Relaxed surfaces of Y2Ge2O7 (Fd-3m)

Miller indices refer to the conventional cell with roughly a = 9.9 Å. A slab's termination, or an adsorbate's site, needn't be the most stable one. Unless it was free, the lattice is the bulk crystal's, which may come from another functional.

A (331) slab (20 Ge, 70 O and 20 Y atoms), relaxed in r2SCAN with the first 43 atoms held:
110
Lattice="7.0112 0 0 3.5056 15.2807 0 0 0 27.116" pbc="T T F"
Ge 3.506 4.825 11.457
Ge 7.011 4.825 11.457
Ge 5.258 12.466 11.457
Y 8.764 12.466 11.457
O 1.753 4.088 11.631
O 3.846 11.338 12.073
O 6.671 11.338 12.073
O 5.258 1.675 12.2
O 1.753 1.206 12.31
O 3.165 6.356 12.547
O 7.352 6.356 12.547
Y 0 0 12.594
Y 3.506 0 12.594
Ge 1.753 7.64 12.594
Y 5.258 7.64 12.594
O 3.165 8.925 12.642
O 7.352 8.925 12.642
O 8.764 14.074 12.879
O 5.258 13.605 12.989
O 3.846 3.943 13.116
O 6.671 3.943 13.116
O 8.764 11.193 13.558
Y 1.753 2.815 13.732
Ge 5.258 2.815 13.732
Ge 3.506 10.455 13.732
Ge 7.011 10.455 13.732
O 5.258 9.718 13.906
O 3.846 1.687 14.348
O 6.671 1.687 14.348
O 1.753 7.305 14.474
O 5.258 6.836 14.585
O 3.846 11.986 14.822
O 6.671 11.986 14.822
Y 3.506 5.63 14.869
Y 7.011 5.63 14.869
Ge 5.258 13.27 14.869
Y 8.764 13.27 14.869
O 3.846 14.555 14.916
O 6.671 14.555 14.916
O 1.753 4.423 15.153
O 5.258 3.954 15.264
O 3.165 9.573 15.391
O 7.352 9.573 15.391
O 5.258 5.342 7.647
O 1.753 5.701 7.741
Y 3.484 4.235 8.16
Y 7.033 4.235 8.16
O 1.753 2.879 8.267
O 5.258 2.557 8.437
O 3.255 8.041 8.689
O 7.262 8.041 8.689
O 5.258 14.775 8.736
O 8.764 14.023 8.972
Y 5.258 6.946 9.083
Ge 1.753 6.988 9.083
Ge 3.511 14.563 9.368
Ge 7.006 14.563 9.368
O 3.191 5.704 9.856
O 7.326 5.704 9.856
O 8.764 10.966 9.992
O 5.258 11.406 9.953
O 3.772 0.814 10.191
O 6.745 0.814 10.191
Y 1.753 2.201 10.237
Ge 5.258 2.188 10.185
Y 3.475 9.699 10.263
Y 7.042 9.699 10.263
O 3.808 3.297 10.431
O 6.708 3.297 10.431
O 5.258 8.5 10.65
O 8.764 7.996 10.759
O 3.769 13.635 10.86
O 6.748 13.635 10.86
O 5.258 5.53 11.36
O 1.753 1.599 15.839
Ge 8.764 8.512 15.899
Y 5.258 8.62 15.877
Ge 3.485 0.812 16.024
Ge 7.032 0.812 16.024
O 5.258 0.106 16.218
O 3.207 7.305 16.57
O 7.31 7.305 16.57
O 5.258 12.827 16.726
Ge 5.258 3.548 16.989
O 8.764 12.549 17.002
O 3.853 2.397 17.097
O 6.664 2.397 17.097
Y 1.753 3.509 17.211
O 3.883 4.813 17.389
O 6.634 4.813 17.389
O 8.764 9.523 17.491
O 5.258 9.945 17.625
Y 3.509 11.337 17.554
Y 7.008 11.337 17.554
O 3.895 15.226 17.619
O 6.622 15.226 17.619
Ge 3.417 6.455 18.136
Ge 7.1 6.455 18.136
Ge 5.258 14 18.104
Y 8.764 14.284 18.237
O 1.753 5.59 18.312
O 5.258 6.956 18.359
O 3.806 13.134 18.889
O 6.711 13.134 18.889
Ge 8.764 9.089 19.255
O 3.123 7.693 19.412
O 7.394 7.693 19.412
Y 5.258 8.936 19.504
O 3.212 10.149 19.577
O 7.305 10.149 19.577

A (211) slab (24 Ge, 84 O and 24 Y atoms), relaxed in r2SCAN:
132
Lattice="7.0112 0 0 0 17.174 0 0 0 27.4438" pbc="T T F"
O 3.47 9.724 7.091
O 0.377 5.79 7.567
O 2.958 6.596 7.674
Y 3.714 0.226 7.794
O 3.115 2.235 7.923
Ge 3.588 8.215 7.896
O 4.967 15.536 7.941
O 5.268 12.447 8.117
O 5.232 7.794 8.327
O 1.999 16.379 8.446
Y 5.448 5.577 8.485
O 1.734 12.216 8.474
Ge 1.675 5.71 8.716
Y 3.553 11.106 8.783
Ge 5.17 14.045 8.791
Y 1.738 14.282 8.903
O 5.292 3.277 9.132
O 3.09 4.687 9.355
O 3.138 8.888 9.538
Ge 3.456 2.885 9.55
O 0.332 9.135 9.567
Y 0.119 11.315 9.645
O 0.361 4.61 9.742
O 6.667 14.04 9.77
O 3.885 0.858 9.902
O 3.741 13.919 9.859
O 6.554 1.016 9.959
Ge 6.859 2.876 9.968
O 1.656 2.352 10.262
O 1.646 6.712 10.266
O 5.13 10.748 10.43
Y 1.595 0.049 10.485
Y 5.372 8.537 10.503
O 5.228 6.313 10.589
Ge 1.674 8.622 10.718
Ge 5.207 0.11 10.9
O 1.771 10.478 11.086
O 1.676 14.783 11.088
O 6.589 16.183 11.434
O 3.765 3.229 11.469
O 3.844 16.145 11.497
O 6.607 3.247 11.702
Y 3.441 5.797 11.715
Ge 3.439 14.293 11.735
Ge 6.937 14.3 11.7
Y 6.949 5.763 11.777
O 0.278 12.46 11.765
O 0.283 8.099 11.929
O 3.033 8.079 11.937
O 3.089 12.523 12.031
O 5.206 13.88 12.253
O 5.162 1.004 12.446
Y 5.071 11.386 12.544
O 1.677 0.684 12.622
Y 1.746 2.874 12.714
Ge 1.685 11.441 12.659
Ge 5.142 2.912 12.796
O 1.712 5.021 12.805
O 5.102 4.735 13.129
O 5.169 9.017 13.05
O 0.265 10.462 13.459
O 3.075 10.453 13.5
O 0.241 14.749 13.492
O 3.065 14.802 13.477
Ge 3.418 8.568 13.715
Ge 6.923 8.606 13.728
Y 3.426 17.107 13.676
Y 6.932 0.067 13.768
O 6.58 6.721 13.944
O 3.746 2.425 13.952
O 6.571 2.372 13.967
O 3.771 6.712 13.985
O 1.596 12.439 14.315
O 1.663 8.157 14.394
O 5.218 12.153 14.638
Ge 1.636 14.262 14.648
Y 5.252 14.3 14.73
Ge 5.191 5.733 14.785
O 5.183 16.49 14.822
Y 1.565 5.788 14.9
O 1.656 16.17 14.998
O 1.7 3.294 15.191
O 6.595 4.651 15.413
O 3.788 9.075 15.515
O 6.539 9.095 15.506
Ge 3.431 2.874 15.744
Ge 6.944 2.881 15.709
O 3.784 4.714 15.678
Y 3.444 11.411 15.667
Y 6.947 11.377 15.729
O 3.101 13.927 15.742
O 0.338 1.029 15.947
O 3.083 0.991 16.01
O 0.26 13.945 15.975
O 5.181 2.391 16.355
O 5.277 6.696 16.358
Ge 1.701 17.064 16.544
Ge 5.18 8.551 16.725
Y 1.866 8.637 16.941
O 1.722 10.861 16.855
O 1.624 6.426 17.014
Y 5.101 17.125 16.958
O 5.152 10.462 17.178
O 5.162 14.822 17.182
Ge 3.353 14.298 17.476
O 3.048 16.158 17.485
O 0.38 16.316 17.542
O 0.235 3.255 17.585
O 3.161 3.134 17.674
O 3.867 12.564 17.702
Y 3.625 5.859 17.799
O 3.837 8.039 17.877
O 6.644 8.286 17.906
Ge 6.961 14.289 17.893
O 6.595 12.487 18.089
O 1.787 13.897 18.312
Y 5.244 2.892 18.541
Ge 1.664 3.129 18.653
Y 0.047 6.068 18.66
Ge 5.18 11.464 18.728
O 5.505 0.795 18.998
O 5.24 4.958 18.97
Y 1.942 11.597 18.959
O 1.727 9.38 19.117
O 1.763 4.727 19.327
O 1.461 1.638 19.503
Ge 0.082 8.959 19.548
O 6.621 14.939 19.521
Y 0.208 16.948 19.65
O 6.463 10.578 19.77
O 3.883 11.384 19.877
O 6.975 7.45 20.353

A (331) slab (20 Ge, 70 O and 20 Y atoms), relaxed in r2SCAN with the first 44 atoms held:
110
Lattice="7.0112 0 0 3.5056 15.2807 0 0 0 26.5473" pbc="T T F"
O 5.258 5.563 11.283
Ge 3.506 4.825 11.457
Ge 7.011 4.825 11.457
Ge 5.258 12.466 11.457
Y 8.764 12.466 11.457
O 1.753 4.088 11.631
O 3.846 11.338 12.073
O 6.671 11.338 12.073
O 5.258 1.675 12.2
O 1.753 1.206 12.31
O 3.165 6.356 12.547
O 7.352 6.356 12.547
Y 0 0 12.594
Y 3.506 0 12.594
Ge 1.753 7.64 12.594
Y 5.258 7.64 12.594
O 3.165 8.925 12.642
O 7.352 8.925 12.642
O 8.764 14.074 12.879
O 5.258 13.605 12.989
O 3.846 3.943 13.116
O 6.671 3.943 13.116
O 8.764 11.193 13.558
Y 1.753 2.815 13.732
Ge 5.258 2.815 13.732
Ge 3.506 10.455 13.732
Ge 7.011 10.455 13.732
O 5.258 9.718 13.906
O 3.846 1.687 14.348
O 6.671 1.687 14.348
O 1.753 7.305 14.474
O 5.258 6.836 14.585
O 3.846 11.986 14.822
O 6.671 11.986 14.822
Y 3.506 5.63 14.869
Y 7.011 5.63 14.869
Ge 5.258 13.27 14.869
Y 8.764 13.27 14.869
O 3.846 14.555 14.916
O 6.671 14.555 14.916
O 1.753 4.423 15.153
O 5.258 3.954 15.264
O 3.165 9.573 15.391
O 7.352 9.573 15.391
O 5.258 5.264 7.644
O 1.753 5.588 7.729
O 3.794 10.767 7.884
O 6.722 10.767 7.884
Y 8.764 11.936 7.941
O 3.858 13.215 8.043
O 6.659 13.215 8.043
O 1.753 2.826 8.223
Y 3.509 4.103 8.179
Y 7.008 4.103 8.179
Ge 5.258 11.81 8.175
O 5.258 2.511 8.426
O 3.23 7.905 8.642
O 7.287 7.905 8.642
Ge 1.753 6.848 9.087
Y 5.258 6.838 9.073
O 5.258 15.217 9.181
O 8.764 13.86 9.255
Ge 3.594 14.451 9.325
Ge 6.923 14.451 9.325
O 3.173 5.674 9.842
O 7.344 5.674 9.842
O 8.764 10.999 9.858
O 5.258 11.423 9.948
Y 3.477 9.605 10.049
Y 7.04 9.605 10.049
O 3.867 0.727 10.202
O 6.65 0.727 10.202
Y 1.753 2.019 10.174
Ge 5.258 2.068 10.194
O 3.818 3.271 10.421
O 6.699 3.271 10.421
O 5.258 8.501 10.584
O 8.764 7.997 10.723
O 3.819 13.591 10.908
O 6.698 13.591 10.908
O 1.753 1.578 15.865
Y 5.258 8.637 15.923
Ge 3.495 0.755 16.027
Ge 7.022 0.755 16.027
Ge 8.764 8.601 16.027
O 5.258 0.085 16.226
O 3.265 7.321 16.67
O 7.252 7.321 16.67
O 5.258 12.851 16.665
O 8.764 12.573 16.919
Ge 5.258 3.469 16.958
O 3.855 2.349 17.103
O 6.662 2.349 17.103
Y 1.753 3.38 17.154
Y 3.514 11.266 17.244
Y 7.003 11.266 17.244
O 3.826 4.754 17.344
O 6.691 4.754 17.344
O 8.764 9.7 17.517
O 5.258 10.046 17.496
O 3.895 15.18 17.635
O 6.622 15.18 17.635
Ge 3.53 6.355 18.147
Ge 6.986 6.355 18.147
Ge 5.258 13.909 18.111
Y 8.764 14.193 18.244
O 1.753 5.944 18.692
O 5.258 6.754 18.719
O 3.784 13.006 18.821
O 6.733 13.006 18.821

A (110) slab (12 Ge, 42 O and 12 Y atoms), relaxed in r2SCAN with the first 22 atoms held:
66
Lattice="7.0112 0 0 0 9.9154 0 0 0 24.4048" pbc="T T F"
O 3.846 1.239 11.156
O 6.671 1.239 11.156
O 0.341 8.676 11.156
O 3.165 8.676 11.156
Y 1.753 2.479 11.496
Ge 5.258 2.479 11.496
Ge 1.753 7.437 11.496
Y 5.258 7.437 11.496
O 3.846 3.718 11.837
O 6.671 3.718 11.837
O 0.341 6.197 11.837
O 3.165 6.197 11.837
Y 0 0 13.249
Y 3.506 0 13.249
O 1.753 1.239 13.249
O 5.258 1.721 13.249
O 1.753 4.2 13.249
Ge 0 4.958 13.249
Ge 3.506 4.958 13.249
O 5.258 5.715 13.249
O 1.753 8.194 13.249
O 5.258 8.676 13.249
O 3.808 3.517 7.63
O 6.709 3.517 7.63
O 0.302 6.398 7.63
O 3.203 6.398 7.63
Y 1.753 2.261 7.982
Y 5.258 7.654 7.982
Ge 5.258 2.507 8.183
Ge 1.753 7.409 8.183
O 3.898 1.217 8.363
O 6.619 1.217 8.363
O 0.392 8.698 8.363
O 3.114 8.698 8.363
Y 0 4.958 9.402
Y 3.506 4.958 9.402
O 1.753 3.629 9.608
O 5.258 6.287 9.608
Ge 0 0 9.714
Ge 3.506 0 9.714
O 1.753 0.782 9.75
O 5.258 9.134 9.75
O 5.258 3.31 9.808
O 1.753 6.605 9.808
O 3.819 3.735 14.647
O 6.698 3.735 14.647
O 0.313 6.18 14.647
O 3.193 6.18 14.647
Y 1.753 2.626 14.991
Ge 5.258 2.601 15.044
Ge 1.753 7.314 15.044
Y 5.258 7.289 14.991
O 3.764 1.301 15.377
O 6.753 1.301 15.377
O 0.258 8.614 15.377
O 3.247 8.614 15.377
Ge 0 0 16.569
Ge 3.506 0 16.569
O 5.258 3.352 16.712
Y 0 4.958 16.652
Y 3.506 4.958 16.652
O 1.753 6.563 16.712
O 1.753 3.693 16.83
O 5.258 6.223 16.83
O 1.753 0.352 17.136
O 5.258 9.564 17.136

A (111) slab (8 Ge, 28 O and 8 Y atoms), relaxed in r2SCAN with the first 18 atoms held:
44
Lattice="7.0112 0 0 -3.5056 6.0719 0 0 0 25.3182" pbc="T T F"
O 0.341 2.221 11.069
O 3.165 2.221 11.069
O 1.753 4.666 11.069
Ge 1.753 1.012 11.506
Y 5.258 1.012 11.506
Ge 0 4.048 11.506
Ge 3.506 4.048 11.506
O -1.753 3.429 11.943
O -3.165 5.875 11.943
O -0.341 5.875 11.943
O 1.753 1.405 13.375
O 0.341 3.851 13.375
O 3.165 3.851 13.375
O 5.258 1.012 13.653
Y 0 0 14.368
Y 3.506 0 14.368
Y -1.753 3.036 14.368
Ge 1.753 3.036 14.368
O -1.753 3.346 7.788
O -3.237 5.917 7.788
O -0.269 5.917 7.788
O 1.753 3.036 7.864
Y 0.019 2.035 8.575
Y 3.487 2.035 8.575
Y 1.753 5.038 8.575
Ge -1.753 5.06 8.575
O 5.258 1.012 9.426
O 1.753 0.616 9.713
O -0.343 4.246 9.713
O 3.849 4.246 9.713
O 0.321 2.209 15.407
O 3.185 2.209 15.407
O 1.753 4.69 15.407
O -1.753 5.06 15.356
O 3.859 0.204 17.143
O 6.658 0.204 17.143
O 5.258 2.628 17.143
Ge 0.073 2.066 17.21
Ge 3.432 2.066 17.21
Ge 1.753 4.975 17.21
Y -1.753 5.06 17.48
O 1.753 1.415 17.761
O 0.349 3.846 17.761
O 3.156 3.846 17.761
